Relaxed point defects in Ba6La2Fe4O15 (Cc)

Each is one defect in a periodic cell, named by the atoms that it adds and removes. Nearby atoms may have rearranged, and its site needn't be the most stable one. Unless it was free, the lattice is the bulk crystal's, which may come from another functional.

One interstitial H atom (Ba24Fe16HLa8O60, net moment 39 μB), relaxed in r2SCAN with the lattice free:
109
Lattice="-11.9555 0.0143 -0.0465 -5.9487 -10.2429 -7.1419 -23.8864 -20.4754 -0.0875" pbc="T T T"
Ba -29.867 -30.696 -7.216
Ba -29.805 -23.838 -7.079
Ba -11.873 -13.626 -7.007
O -34.325 -28.324 -6.095
O -37.294 -28.212 -6.134
O -35.851 -25.602 -6.097
O -17.943 -15.287 -6.063
Ba -33.16 -25.945 -6.049
La -26.415 -25.755 -6.011
La -29.934 -19.99 -6.022
O -16.409 -18.073 -6.019
O -19.319 -17.812 -5.957
Ba -15.303 -15.662 -5.965
La -20.462 -15.525 -5.995
La -11.95 -9.804 -5.956
O -22.338 -19.277 -5.718
O -23.455 -22.475 -5.614
O -17.564 -12.195 -5.601
O -16.209 -9.128 -5.599
O -25.716 -19.711 -5.487
O -7.787 -9.487 -5.403
Ba -23.891 -16.898 -4.95
O -28.382 -24.661 -4.901
Fe -35.717 -24.113 -4.883
Ba -32.691 -22.379 -4.913
O -29.833 -22.178 -4.853
Fe -20.739 -18.921 -4.897
O -22.429 -14.432 -4.861
Ba -29.715 -27.141 -4.845
O -31.243 -24.714 -4.841
Ba -27.018 -22.19 -4.814
Fe -27.103 -18.716 -4.788
O -13.344 -14.468 -4.761
Fe -17.823 -13.854 -4.809
Ba -14.8 -12.073 -4.835
Ba -21.041 -11.954 -4.773
O -11.916 -11.937 -4.787
Fe -14.705 -8.405 -4.808
Fe -9.175 -8.49 -4.709
O -25.403 -24.313 -4.012
O -19.456 -14.123 -3.979
O -15.05 -6.783 -4.002
Fe -29.824 -23.885 -3.852
O -31.515 -19.897 -3.886
O -21.083 -17.133 -3.902
O -28.321 -19.762 -3.818
O -26.536 -17.253 -3.761
Fe -23.873 -13.63 -3.821
O -13.645 -9.604 -3.827
O -34.28 -24.563 -3.746
Ba -23.801 -20.464 -3.676
O -16.38 -14.308 -3.68
O -10.418 -9.52 -3.749
O -8.638 -7.026 -3.671
Ba -17.867 -10.236 -3.625
Ba -17.973 -17.117 -3.491
H -21.82 -17.489 -3.352
Ba -11.951 -6.834 -3.421
O -31.38 -22.993 -2.597
O -13.477 -12.721 -2.556
O -28.363 -22.883 -2.486
La -29.903 -20.946 -2.487
La -26.455 -15.19 -2.483
O -23.958 -15.245 -2.451
O -22.431 -12.617 -2.458
O -23.206 -18.239 -2.378
Ba -21.256 -14.984 -2.374
La -12.011 -10.681 -2.401
O -6.031 -5.096 -2.431
La -8.538 -4.96 -2.389
Ba -15.29 -4.8 -2.4
O -17.502 -8.202 -2.077
O -34.166 -21.482 -1.962
O -25.702 -21.226 -1.973
O -19.796 -10.995 -2.02
O -16.287 -11.358 -1.922
O -28.43 -16.291 -1.359
O -29.9 -18.791 -1.289
Ba -27.101 -18.752 -1.307
Fe -23.764 -16.791 -1.332
Fe -14.728 -12.082 -1.266
Fe -17.837 -6.572 -1.274
O -10.515 -6.061 -1.28
Ba -32.707 -18.733 -1.213
O -19.348 -16.264 -1.186
Ba -17.772 -13.832 -1.231
Fe -21.144 -11.949 -1.2
O -12.018 -8.55 -1.194
Ba -9.16 -8.493 -1.203
O -13.393 -6.006 -1.167
Ba -11.843 -3.563 -1.204
Fe -8.753 -1.827 -1.246
Ba -14.873 -8.408 -1.123
Fe -3.186 -1.748 -1.134
O -25.419 -16.796 -0.518
O -26.969 -13.692 -0.467
O -7.509 -6.438 -0.36
O -9.114 -3.427 -0.405
Fe -29.861 -17.076 -0.284
O -13.619 -10.944 -0.257
O -20.58 -13.407 -0.153
O -22.348 -10.886 -0.238
Fe -11.979 -6.839 -0.178
O -7.634 -0.706 -0.221
O -4.398 -0.692 -0.169
O -22.392 -16.339 -0.119
Ba -17.991 -10.255 -0.094
O -16.424 -6.075 -0.125
O -14.608 -3.193 -0.129
